Relaxed structures: amorphous SiO2/HfO2 with an oxide layer of 75% Mo and 25% Al

Each slab has the added oxide between SiO2 below and HfO2 above. Learned potentials melted, quenched and relaxed it. DFT then relaxed only its middle, for up to 12 steps.

A slab (Al2Hf24Mo6O117Si24), relaxed in r2SCAN:
173
Lattice="10.5 0 0 0 10.5 0 0 0 30" pbc="T T F"
O 7.251 0.693 5.194
O 0.292 7.362 5.225
O 4.544 0.043 5.277
O 1.915 9.595 5.349
O 9.718 9.804 5.31
O 3.735 7.748 5.419
O 0.119 4.393 5.642
O 5.562 2.706 5.667
Si 5.759 1.071 5.831
Si 0.486 8.895 5.794
Si 3.477 9.357 5.8
Si 8.717 0.44 5.926
O 9.642 1.796 5.924
O 4.323 5.068 5.924
Si 0.344 5.976 6.121
Si 3.5 6.407 6.381
Si 5.507 4.121 6.539
Si 10.071 3.192 6.636
O 1.92 6.02 6.599
O 6.832 5.11 6.671
O 9.479 6.137 7.051
O 5.866 0.78 7.427
O 8.721 3.647 7.401
O 0.529 8.757 7.428
O 3.595 9.379 7.428
O 8.28 10.356 7.397
Si 8.234 5.179 7.538
O 4.152 6.838 7.808
O 6.113 8.684 7.814
O 0.654 3.058 7.853
O 5.189 3.599 8.047
Si 6.819 10.139 8.08
Si 4.563 8.34 8.232
O 0.574 0.648 8.424
Si 0.458 9.596 8.8
Si 0.325 2.095 9.112
O 8.287 5.131 9.176
O 9.592 8.983 9.533
O 6.945 0.095 9.63
O 9.309 2.417 9.574
Si 5.445 3.995 9.606
O 4.44 8.946 9.68
O 6.775 3.114 9.883
Si 8.297 3.654 9.968
O 5.831 5.542 9.977
O 1.536 9.189 10.008
O 1.319 2.141 10.366
O 4.142 3.609 10.495
O 7.498 7.619 10.554
Si 8.785 8.572 10.863
Si 6.359 6.556 11.144
Si 7.053 0.235 11.236
Si 4.737 8.962 11.248
O 8.664 3.949 11.478
O 5.005 7.406 11.49
Si 1.98 9.267 11.592
O 8.44 9.991 11.625
O 3.489 9.756 11.84
Si 1.342 1.753 11.949
O 5.935 9.792 11.866
O 6.906 1.635 11.995
Si 3.718 3.726 12.071
O 9.598 7.884 12.131
O 1.206 0.117 12.191
O 2.095 7.768 12.323
O 3.065 5.183 12.421
O 2.688 2.515 12.46
O 6.77 5.924 12.546
O 0.026 2.393 12.633
O 5.108 3.485 12.883
O 10.11 5.311 12.991
Si 6.371 2.532 13.238
Mo 9.427 3.808 13.222
Si 2.957 6.633 13.219
O 7.627 3.337 13.844
O 4.369 6.949 13.913
Mo 8.945 8.225 13.867
O 7.193 8.094 14.026
Al 6.078 6.53 14.069
O 5.758 1.488 14.388
O 1.94 6.4 14.527
O 9.627 9.799 14.546
O 9.549 7.029 14.847
O 10.062 3.618 14.915
O 1.933 9.197 15.205
O 1.316 1.49 15.255
O 6.553 5.682 15.478
Mo 0.706 10.309 15.558
Al 0.726 2.997 16.025
Mo 5.482 1.908 16.189
O 5.2 3.627 16.241
O 1.948 4.273 16.291
Mo 2.008 6.069 16.322
O 4.112 1.213 16.998
O 3.483 6.709 16.974
O 6.966 1.599 17.054
O 0.605 6.779 17.1
O 0.323 10.143 17.208
Hf 6.515 4.944 17.295
O 10.423 2.527 17.415
O 7.22 6.816 17.703
O 7.899 3.962 18.487
O 5.193 5.493 18.739
O 8.849 8.605 18.839
O 5.453 2.987 18.902
O 2.158 0.482 19.003
O 2.205 2.976 18.993
O 2.1 5.714 18.99
O 2.178 8.236 18.971
O 5.606 0.477 19.114
O 9.028 0.95 19.134
Hf 0.502 1.764 19.062
O 5.736 8.036 19.218
Hf 3.82 1.751 19.323
Hf 7.19 1.863 19.256
O 9.155 6.166 19.259
Hf 0.519 7.062 19.289
Hf 3.85 7.054 19.274
Mo 7.614 7.375 19.343
O 0.065 3.375 20.299
Hf 8.876 4.495 20.387
Hf 2.021 4.37 20.48
Hf 5.464 4.381 20.479
Hf 2.094 9.651 20.498
Hf 9.115 9.937 20.51
O 0.261 8.598 20.59
Hf 5.59 9.629 20.574
O 3.843 8.537 20.75
O 3.823 3.257 20.823
O 7.275 3.275 20.811
O 7.213 5.955 20.771
O 7.438 8.598 20.85
O 0.361 0.592 20.95
O 3.844 5.829 20.925
O 3.823 0.555 20.979
O 7.311 0.6 20.972
O 0.461 5.839 20.96
O 2.074 4.709 22.615
O 5.573 4.707 22.613
O 9.07 4.709 22.616
O 2.075 9.96 22.612
O 5.572 9.956 22.614
O 9.071 9.959 22.611
O 2.074 1.986 22.808
O 5.572 1.983 22.808
O 9.072 1.985 22.807
O 2.072 7.234 22.806
O 5.572 7.231 22.808
O 9.072 7.234 22.807
Hf 0.322 0.871 23.095
Hf 3.822 0.869 23.099
Hf 7.322 0.868 23.098
Hf 0.321 6.12 23.099
Hf 3.821 6.118 23.096
Hf 7.321 6.118 23.099
Hf 2.074 3.454 24.199
Hf 5.573 3.453 24.197
Hf 9.073 3.454 24.199
Hf 2.073 8.704 24.195
Hf 5.573 8.702 24.197
Hf 9.073 8.704 24.195
O 0.322 2.306 24.623
O 3.822 2.304 24.626
O 7.323 2.304 24.624
O 0.322 4.748 24.572
O 3.823 4.745 24.57
O 7.32 4.745 24.571
O 0.322 7.557 24.623
O 3.821 7.554 24.622
O 7.322 7.554 24.624
O 0.321 9.997 24.565
O 3.822 9.995 24.571
O 7.323 9.995 24.57

A slab (Al2Hf24Mo6O117Si24), relaxed in r2SCAN:
173
Lattice="10.5 0 0 0 10.5 0 0 0 30" pbc="T T F"
O 6.674 5.241 5.14
O 9.338 4.465 5.28
O 5.724 2.921 5.384
O 8.583 6.984 5.369
O 5.652 0.36 5.513
O 3.814 4.537 5.595
O 0.122 8.522 5.611
O 7.84 9.416 5.607
O 0.932 2.723 5.656
Si 5.435 4.437 5.838
Si 8.158 5.497 5.769
O 5.369 8.294 5.76
O 1.144 0.239 5.854
O 3.397 1.702 5.947
O 3.029 6.829 5.976
Si 9.041 8.372 6.025
Si 5.002 1.686 6.13
Si 0.051 3.935 6.234
Si 6.322 9.556 6.173
Si 1.845 1.586 6.356
O 1.177 5.092 6.456
O 2.973 9.179 6.501
Si 1.333 9.261 6.458
Si 2.759 5.348 6.557
Si 4.019 7.942 6.591
O 5.596 4.886 7.4
O 8.157 5.403 7.397
O 9.838 3.473 7.629
O 8.956 8.503 7.647
O 5.412 1.902 7.675
O 6.14 9.698 7.791
O 1.737 1.59 7.976
O 4.577 7.365 8.028
O 0.969 8.95 8.014
O 3.217 5.222 8.14
Si 8.679 4.283 8.447
Si 4.744 5.787 8.453
O 9.903 0.354 8.709
Si 9.995 9.21 8.66
O 7.448 3.324 8.905
Si 6.15 2.342 9.082
Si 0.864 1.004 9.201
Si 5.879 10.042 9.329
O 6.681 0.903 9.693
O 4.32 10.403 9.705
O 9.35 4.972 9.756
O 5.033 3.022 10.048
O 5.228 6.027 9.966
O 6.212 8.592 9.999
O 1.763 10.338 10.014
O 9.763 8.581 10.095
O 0.609 2.212 10.205
Si 3.154 9.72 10.575
Si 5.196 7.511 10.654
O 3.674 8.154 10.729
Si 9.503 5.137 11.391
O 2.719 3.308 11.463
Si 1.171 2.815 11.605
Si 4.381 3.215 11.575
Si 9.78 8.244 11.671
O 10.082 6.652 11.772
O 0.136 4.042 11.922
O 8.033 5.003 12.007
O 5.995 7.202 12.096
O 5.077 4.491 12.245
O 5.857 9.841 12.224
O 3.001 10.177 12.209
O 8.309 8.589 12.288
O 0.405 9.268 12.308
O 4.69 1.916 12.447
O 1.084 1.478 12.62
Al 6.492 5.345 12.725
Si 6.758 8.622 12.735
Si 1.411 10.402 12.918
Al 4.655 0.332 12.967
O 6.569 8.542 14.316
O 6.726 5.692 14.409
O 8.988 3.196 14.47
O 1.593 10.057 14.47
O 3.643 7.877 14.567
O 4.689 10.484 14.679
O 2.492 4.992 14.846
O 9.05 7.816 15.29
O 2.466 1.651 15.647
Hf 7.154 7.092 15.608
Mo 4.398 8.949 15.608
O 10.302 1.08 15.956
Mo 9.575 2.788 15.991
Mo 1.548 0.403 16.263
O 0.435 3.819 16.458
Mo 2.173 4.953 16.487
O 0.568 6.322 16.534
O 5.606 8.053 16.595
O 0.493 9.07 16.713
Mo 9.993 7.654 16.834
O 3.176 9.637 16.83
O 3.06 3.508 17.1
O 8.271 2.91 17.182
O 3.128 6.295 17.184
O 8.199 6.625 17.282
O 8.413 9.72 17.657
O 1.631 0.706 18.078
O 9.878 7.646 18.785
O 6.915 1.125 18.91
O 1.756 4.824 18.941
O 4.05 1.248 19.024
O 7.006 4.687 19.021
O 1.878 8.171 19.034
O 9.392 1.216 19.123
Hf 3.081 3.116 19.121
O 9.496 4.649 19.103
O 4.289 4.739 19.108
O 4.393 8.243 19.071
Hf 3.037 9.848 19.173
Hf 8.175 3.022 19.305
Hf 8.203 6.358 19.332
Hf 3.029 6.494 19.326
Mo 8.048 10.177 19.261
O 7.387 8.338 19.395
O 1.451 2.756 20.323
Hf 5.457 1.24 20.526
Hf 0.384 4.694 20.5
Hf 0.426 8.132 20.486
Hf 0.255 1.171 20.569
Hf 5.635 4.706 20.564
Hf 5.688 8.231 20.596
O 1.467 10.065 20.565
O 6.705 2.887 20.741
O 1.52 6.439 20.816
O 6.721 6.437 20.792
O 9.378 9.825 20.773
O 6.68 10.093 20.79
O 4.161 2.972 20.973
O 9.463 2.955 21.015
O 4.225 6.483 21.009
O 9.487 6.472 20.998
O 4.155 9.972 20.965
O 0.073 1.202 22.65
O 5.322 1.194 22.645
O 0.067 4.711 22.647
O 5.316 4.697 22.64
O 5.323 8.193 22.648
O 0.075 8.217 22.657
O 2.792 1.201 22.842
O 8.042 1.201 22.846
O 2.786 4.7 22.833
O 8.039 4.707 22.84
O 2.793 8.203 22.845
O 8.045 8.205 22.852
Hf 3.903 2.951 23.122
Hf 9.152 2.956 23.127
Hf 3.906 6.45 23.123
Hf 9.157 6.455 23.136
Hf 3.908 9.951 23.129
Hf 9.161 9.956 23.141
Hf 1.319 1.204 24.235
Hf 6.568 1.199 24.233
Hf 1.319 4.704 24.23
Hf 6.564 4.7 24.228
Hf 1.324 8.205 24.24
Hf 6.57 8.198 24.237
O 0.018 2.963 24.601
O 5.267 2.95 24.599
O 5.271 6.443 24.602
O 0.026 6.46 24.61
O 5.273 9.947 24.606
O 0.024 9.963 24.621
O 2.462 2.955 24.652
O 7.709 2.952 24.652
O 2.469 6.45 24.651
O 7.714 6.448 24.661
O 2.468 9.956 24.657
O 7.714 9.952 24.663

A slab (Al2Hf24Mo6O117Si24), relaxed in r2SCAN:
173
Lattice="10.5 0 0 0 10.5 0 0 0 30" pbc="T T F"
O 9.456 5.36 5.128
O 6.75 5.894 5.15
O 4.896 7.964 5.124
O 4.37 0.25 5.425
O 0.571 7.324 5.425
O 1.628 4.806 5.511
O 2.514 9.02 5.526
O 4.18 5.397 5.582
Si 5.356 6.507 5.743
Si 4.083 9.208 5.848
O 6.089 2.103 5.891
O 3.513 2.834 5.869
Si 0.357 5.767 5.864
O 0.042 10.028 5.878
Si 8.049 5.33 5.955
Si 1.043 8.726 6.085
Si 4.574 1.642 6.242
Si 3.06 4.377 6.183
O 7.927 3.803 6.463
O 8.487 1.21 6.66
Si 7.349 2.369 6.872
Si 9.803 0.37 7.082
O 8.207 6.273 7.275
O 5.62 6.753 7.326
O 4.476 9.098 7.429
O 0.142 5.611 7.484
O 1.114 8.47 7.677
O 4.504 1.344 7.847
O 0.369 1.413 7.787
O 2.906 4.525 7.806
O 9.441 9.755 8.211
Si 4.758 7.742 8.263
O 6.78 2.412 8.408
Si 9.351 6.058 8.389
O 3.315 7.041 8.43
Si 0.017 8.71 8.835
Si 3.079 5.579 8.962
Si 5.408 1.756 9.118
O 9.613 7.431 9.161
Si 0.299 1.73 9.424
O 8.998 5.037 9.59
O 5.52 8.181 9.62
O 0.365 3.309 9.732
O 4.406 5.283 9.845
O 1.723 5.664 9.793
O 5.547 0.342 9.916
O 9.338 1.231 10
O 0.919 8.904 10.149
O 4.674 2.765 10.164
O 1.392 1.081 10.48
Si 5.098 9.422 10.578
Si 9.879 4.224 10.671
O 3.508 9.201 10.849
Si 4.411 4.152 11.002
Si 2.033 8.66 11.3
Si 1.781 5.585 11.403
Si 8.935 1.659 11.521
O 8.907 3.277 11.562
O 2.93 4.455 11.735
O 0.286 5.061 11.748
O 7.486 1.111 11.94
O 2.096 7.125 11.87
O 5.935 9.431 11.992
Si 1.199 0.743 12.091
O 5.511 4.324 12.131
O 1.517 9.689 12.441
O 10.151 1.109 12.475
Si 6.293 0.341 12.707
O 4.894 1.157 12.813
O 2.252 1.553 13.019
O 8.373 6.259 13.04
Si 3.666 1.642 13.784
Al 5.328 4.037 13.794
O 6.881 0.192 14.25
O 3.939 3.126 14.272
O 6.584 2.885 14.411
O 0.056 7.041 14.526
Mo 8.965 6.466 14.608
O 5.52 5.462 14.847
O 3.766 0.604 15.104
Mo 7.123 1.598 15.49
O 8.914 4.915 15.525
O 7.863 7.729 15.618
O 8.641 2.277 15.985
O 1.457 4.358 16.129
O 8.058 10.317 16.525
Mo 5.509 5.334 16.643
O 5.966 1.527 16.834
O 5.555 9.44 16.775
Mo 4.003 0.343 16.92
Mo 7.223 8.861 16.895
O 6.752 4.146 16.97
O 4.044 4.606 17.085
O 2.957 9.6 17.309
Hf 8.876 3.91 17.374
O 3.14 1.746 17.51
O 6.071 6.873 17.476
Mo 1.514 5.032 17.662
O 2.458 6.534 17.657
O 10.185 5.538 17.859
O 10.06 2.66 18.151
O 7.747 8.586 18.607
O 1.936 3.738 18.961
O 7.771 3.538 19.132
O 4.704 0.567 19.171
O 1.142 8.406 19.366
O 4.609 8.366 19.381
O 8.27 0.937 19.516
O 4.723 3.103 19.461
O 4.643 5.867 19.496
O 8.15 6.151 19.488
O 1.107 0.972 19.586
Hf 2.998 1.959 19.619
Hf 6.276 7.131 19.647
Al 9.944 1.799 19.711
Hf 6.437 2.051 19.711
O 1.203 5.962 19.744
Hf 10.015 7.044 19.677
Hf 2.922 7.229 19.735
O 9.975 3.345 20.758
O 9.674 8.662 20.841
Hf 1.129 9.849 20.838
Hf 4.659 9.776 20.848
Hf 8.15 4.583 20.878
Hf 8.148 9.969 20.928
Hf 1.212 4.417 20.995
Hf 4.66 4.496 20.959
O 6.531 8.676 20.978
O 2.878 3.294 21.231
O 2.88 8.684 21.174
O 3.022 0.652 21.272
O 6.341 0.696 21.311
O 6.494 3.348 21.26
O 6.408 5.89 21.349
O 9.912 0.659 21.39
O 2.987 5.895 21.405
O 9.877 5.883 21.381
O 1.169 4.764 23.027
O 4.676 4.765 23.029
O 8.169 4.761 23.031
O 1.169 10.014 23.027
O 4.679 10.014 23.029
O 8.17 10.012 23.032
O 1.168 2.038 23.22
O 4.671 2.039 23.222
O 8.168 2.037 23.228
O 1.171 7.289 23.219
O 4.673 7.289 23.223
O 8.171 7.288 23.225
Hf 2.921 0.925 23.511
Hf 6.419 0.922 23.516
Hf 9.918 0.922 23.514
Hf 2.921 6.175 23.511
Hf 6.422 6.172 23.515
Hf 9.92 6.173 23.513
Hf 1.17 3.509 24.609
Hf 4.671 3.508 24.612
Hf 8.169 3.508 24.614
Hf 1.172 8.759 24.61
Hf 4.674 8.759 24.612
Hf 8.172 8.758 24.614
O 2.918 2.361 25.035
O 6.417 2.358 25.042
O 9.921 2.36 25.039
O 2.919 4.801 24.981
O 6.42 4.799 24.988
O 9.919 4.801 24.985
O 2.921 7.611 25.037
O 6.422 7.608 25.041
O 9.924 7.61 25.037
O 6.421 10.049 24.99
O 2.922 10.051 24.98
O 9.921 10.051 24.987

A slab (Al2Hf24Mo6O117Si24), relaxed in r2SCAN:
173
Lattice="10.5 0 0 0 10.5 0 0 0 30" pbc="T T F"
O 3.771 7.743 5.11
O 9.585 5.311 5.213
O 9.465 2.635 5.336
O 9.933 0.17 5.388
O 1.26 6.575 5.387
O 5.697 9.625 5.391
O 1.648 9.165 5.488
O 7.476 1.032 5.751
Si 2.315 7.725 5.806
O 9.752 8.157 5.766
O 6.062 6.858 5.881
Si 5.131 8.196 5.897
Si 10.224 6.617 5.952
Si 9.016 1.282 6.104
O 4.958 1.707 6.087
Si 9.757 3.975 6.142
Si 0.182 9.459 6.104
Si 6.038 0.501 6.213
O 5.662 4.224 6.455
O 0.708 3.971 6.859
Si 4.71 3.021 7.025
O 3.136 3.356 7.053
Si 5.891 5.716 7.055
O 8.655 4.036 7.33
O 2.402 7.455 7.416
O 9.818 6.382 7.523
O 4.741 8.423 7.468
O 9.345 1.273 7.725
O 0.458 9.829 7.68
O 6.136 0.165 7.773
Si 1.774 3.389 7.924
O 4.539 5.926 7.947
O 7.151 5.95 8.044
Si 8.667 5.42 8.164
Si 3.788 7.325 8.223
O 1.317 1.88 8.355
Si 0.189 0.711 8.514
O 5.104 2.772 8.57
O 1.654 4.073 9.423
Si 5.965 10.445 9.368
O 9.188 5.448 9.634
O 3.611 7.712 9.754
O 4.381 10.279 9.768
Si 6.063 2.802 9.941
O 10.175 0.273 9.986
O 6.59 1.292 10.048
O 6.732 9.197 10.083
O 1.854 9.644 10.173
O 7.31 3.819 10.389
Si 3.361 9.188 10.39
Si 1.067 3.648 10.918
Si 8.715 4.59 10.883
Si 0.451 9.747 10.997
O 4.971 3.06 11.147
O 9.928 3.52 11.062
O 10.344 8.234 11.197
O 1.695 2.268 11.487
Si 6.643 8.801 11.684
O 1.494 4.851 11.92
O 5.672 7.492 11.879
O 8.784 5.821 11.974
O 3.523 8.943 11.985
Si 9.334 7.386 12.199
O 8.066 8.361 12.264
O 0.647 0.025 12.4
O 6.035 10.025 12.526
O 3.479 6.298 12.644
Si 4.298 7.664 12.726
Si 1.472 1.371 12.868
Mo 5.056 3.288 12.976
Si 2.46 5.176 13.162
O 6.252 4.426 13.287
O 2.904 0.887 13.446
O 3.402 3.868 13.525
O 10.088 7.303 13.624
O 5.532 1.844 13.79
O 0.629 2.287 13.909
Hf 4.57 10.313 13.86
O 4.405 8.305 14.177
O 1.676 5.519 14.504
O 9.83 9.848 14.868
Al 0.05 3.03 15.339
Hf 0.201 6.59 15.276
O 9.639 4.63 15.439
O 6.765 6.007 15.575
O 5.193 10.323 15.686
O 9.618 1.826 16.272
Mo 9.652 0.007 16.394
O 1.387 3.463 16.435
Mo 7.989 5.216 16.387
O 1.353 7.778 16.446
O 9.089 6.973 16.479
O 7.145 3.509 16.587
O 1.188 0.062 16.659
O 7.971 9.876 16.849
O 4.166 2.989 16.919
O 3.513 9.141 17.375
Hf 5.679 9.663 17.433
Mo 2.736 3.655 17.57
Mo 1.776 9.128 17.618
O 6.258 1.147 17.655
Al 8.488 8.205 17.702
O 6.652 7.959 17.792
O 10.061 9.21 17.825
O 2.995 5.366 17.948
O 7.933 5.452 18.124
Mo 6.512 2.788 18.206
O 5.835 4.436 18.892
O 8.03 2.567 19.118
O 2.297 2.709 19.074
O 1.671 8.01 19.228
O 1.903 10.457 19.211
O 8.506 7.593 19.401
O 4.928 10.016 19.38
O 5.088 2.285 19.514
Hf 6.704 6.46 19.549
O 4.775 7.148 19.622
Hf 3.515 0.969 19.913
Hf 2.781 6.312 19.862
O 1.131 5.222 20.124
O 7.722 10.417 20.297
Hf 8.583 1.558 20.867
O 3.54 4.756 20.885
Hf 1.604 3.58 21.014
Hf 5.349 3.798 20.989
Hf 4.82 8.719 20.955
Hf 8.693 8.811 20.988
Hf 1.359 9.237 20.991
O 10.155 10.345 21.012
O 6.621 5.267 21.108
O 6.73 7.944 21.32
O 10.396 2.514 21.353
O 3.297 10.127 21.366
O 3.234 2.286 21.458
O 6.849 2.343 21.529
O 3.102 7.621 21.451
O 10.435 7.823 21.49
O 1.551 3.656 23.107
O 5.057 3.655 23.101
O 8.556 3.657 23.104
O 1.556 8.907 23.117
O 5.058 8.908 23.117
O 8.56 8.91 23.118
O 1.556 1.129 23.304
O 5.056 1.128 23.303
O 8.556 1.129 23.311
O 1.558 6.381 23.305
O 5.057 6.382 23.3
O 8.557 6.384 23.305
Hf 3.306 2.246 23.587
Hf 6.806 2.244 23.589
Hf 10.305 2.247 23.593
Hf 3.308 7.498 23.598
Hf 6.807 7.499 23.597
Hf 10.307 7.5 23.599
Hf 1.556 4.91 24.691
Hf 5.056 4.908 24.685
Hf 8.555 4.908 24.689
Hf 1.556 10.163 24.7
Hf 5.056 10.163 24.7
Hf 8.556 10.161 24.703
O 3.306 0.813 25.121
O 6.803 0.81 25.125
O 10.307 0.812 25.125
O 3.307 3.617 25.056
O 6.805 3.615 25.058
O 10.303 3.616 25.064
O 3.308 6.057 25.118
O 6.804 6.056 25.118
O 10.306 6.057 25.119
O 3.306 8.869 25.071
O 6.808 8.867 25.073
O 10.309 8.869 25.074

A slab (Al2Hf24Mo6O117Si24), relaxed in r2SCAN:
173
Lattice="10.5 0 0 0 10.5 0 0 0 30" pbc="T T F"
O 0.125 0.099 5.073
O 0.422 7.996 5.131
O 2.744 9.601 5.28
O 8.546 9.056 5.377
O 8.246 1.367 5.498
Si 1.164 9.407 5.539
O 8.871 6.288 5.64
O 7.656 3.997 5.682
Si 9.131 0.048 5.78
Si 9.46 7.758 5.861
O 4.395 0.877 6.23
O 6.388 6.367 6.217
O 4.925 8.612 6.295
Si 7.702 5.45 6.416
Si 7.792 2.586 6.487
Si 3.871 9.848 6.465
O 3.899 6.18 6.937
O 3.931 3.467 7.041
Si 5.206 7.167 6.978
O 6.352 2.299 7.141
O 1.158 9.436 7.151
Si 4.771 2.083 7.273
O 9.299 10.493 7.409
O 9.624 7.905 7.496
O 8.867 2.793 7.698
Si 3.706 4.853 7.873
O 7.91 5.144 8.022
Si 10.282 9.322 7.957
O 3.472 9.816 8.053
O 5.641 7.363 8.543
O 2.251 5.004 8.572
O 4.45 1.598 8.786
Si 8.786 3.986 8.809
O 10.222 4.583 9.102
O 4.786 5.023 9.134
Si 3.968 0.151 9.374
O 10.46 9.214 9.533
Si 1.113 5.129 9.662
Si 5.376 6.396 9.822
O 1.063 6.725 9.875
O 8.009 3.505 10.131
O 5.258 10.215 10.247
O 2.663 0.049 10.354
O 7.743 0.895 10.433
Si 0.152 7.902 10.484
O 6.755 6.269 10.686
O 9.244 7.23 10.833
O 1.419 4.106 10.928
O 4.296 7.058 10.861
O 7.259 8.839 10.88
Si 8.276 2.267 11.143
Si 6.662 10.318 11.062
Si 7.734 7.39 11.349
O 9.928 2.451 11.439
O 1.025 8.578 11.664
Si 2.114 9.805 11.69
O 0.359 5.722 12.346
Si 3.982 7.584 12.369
O 3.388 9.094 12.387
Mo 0.367 3.735 12.477
O 6.5 0.14 12.638
O 1.342 0.424 12.559
O 7.528 2.373 12.552
O 2.892 6.571 13.029
O 7.8 7.286 12.981
O 9.079 0.326 13.165
O 5.263 7.623 13.322
O 9.41 4.109 13.398
Si 1.515 5.909 13.46
Si 0.117 0.466 13.624
Si 7.596 1.02 13.588
O 1.699 4.287 13.769
O 0.292 2.052 14.109
Mo 6.75 7.37 14.528
O 0.328 9.612 14.565
O 0.822 6.731 14.709
O 8.071 2.162 14.886
Al 9.552 3.074 14.919
O 6.565 5.769 14.94
O 7.151 0.091 14.988
Si 0.853 8.285 15.294
O 4.162 0.329 15.399
O 2.461 8.486 15.425
O 8.043 7.914 15.648
O 5.405 8.307 15.836
O 10.042 4.181 16.144
Mo 3.954 9.32 16.104
O 4.447 3.824 16.347
O 9.723 0.915 16.415
Mo 8.02 0.793 16.487
O 0.049 7.954 16.676
Hf 0.038 5.697 17.149
Al 8.826 8.153 17.313
O 7.395 2.124 17.471
O 2.793 5.793 17.541
O 7.801 9.693 17.477
O 5.687 6.043 17.561
Mo 4.369 4.843 17.662
O 8.715 6.34 17.676
O 1.986 2.781 17.843
O 3.425 9.56 17.778
O 0.529 5.04 18.931
O 5.856 4.053 18.988
Hf 7.172 5.8 19.071
O 9.194 8.409 19.098
O 3.71 1.121 19.255
O 1.2 7.767 19.29
O 1.264 0.666 19.363
O 6.323 0.715 19.375
O 8.88 0.85 19.444
Mo 2.311 2.284 19.413
O 3.391 4.205 19.389
O 8.469 4.221 19.365
O 6.639 7.784 19.391
Hf 7.52 2.415 19.602
O 3.686 7.668 19.569
Hf 2.375 9.384 19.635
Hf 2.275 6.101 19.747
Hf 7.569 9.602 19.697
O 0.871 2.759 20.587
Hf 9.985 4.472 20.76
O 6.086 5.835 20.849
Hf 10.185 7.831 20.795
Hf 4.978 0.782 20.886
Hf 10.256 0.803 20.857
Hf 4.858 4.171 20.902
Hf 5.157 7.688 20.886
O 6.129 2.557 21.119
O 8.806 6.166 21.113
O 0.846 9.513 21.091
O 0.857 6.044 21.189
O 6.077 9.508 21.171
O 3.545 9.684 21.243
O 3.515 2.522 21.298
O 8.898 2.584 21.299
O 3.59 5.916 21.348
O 8.825 9.566 21.343
O 4.707 0.805 22.959
O 9.96 0.806 22.971
O 4.708 4.312 22.964
O 9.959 4.309 22.972
O 4.707 7.805 22.961
O 9.96 7.803 22.971
O 2.181 0.805 23.157
O 7.432 0.806 23.161
O 2.178 4.309 23.151
O 7.433 4.307 23.161
O 2.177 7.802 23.157
O 7.432 7.807 23.163
Hf 3.297 2.558 23.439
Hf 3.298 6.056 23.444
Hf 3.295 9.554 23.441
Hf 8.55 2.556 23.451
Hf 8.55 6.058 23.455
Hf 8.548 9.556 23.453
Hf 5.958 0.805 24.545
Hf 5.962 4.306 24.549
Hf 5.957 7.806 24.549
Hf 0.715 0.804 24.552
Hf 0.716 4.305 24.552
Hf 0.713 7.803 24.555
O 4.665 2.557 24.913
O 9.919 2.556 24.926
O 4.663 6.065 24.922
O 9.917 6.062 24.931
O 4.665 9.557 24.914
O 9.921 9.558 24.924
O 1.862 2.558 24.968
O 7.106 2.556 24.973
O 1.862 6.051 24.975
O 7.105 6.054 24.977
O 1.863 9.553 24.974
O 7.106 9.557 24.977
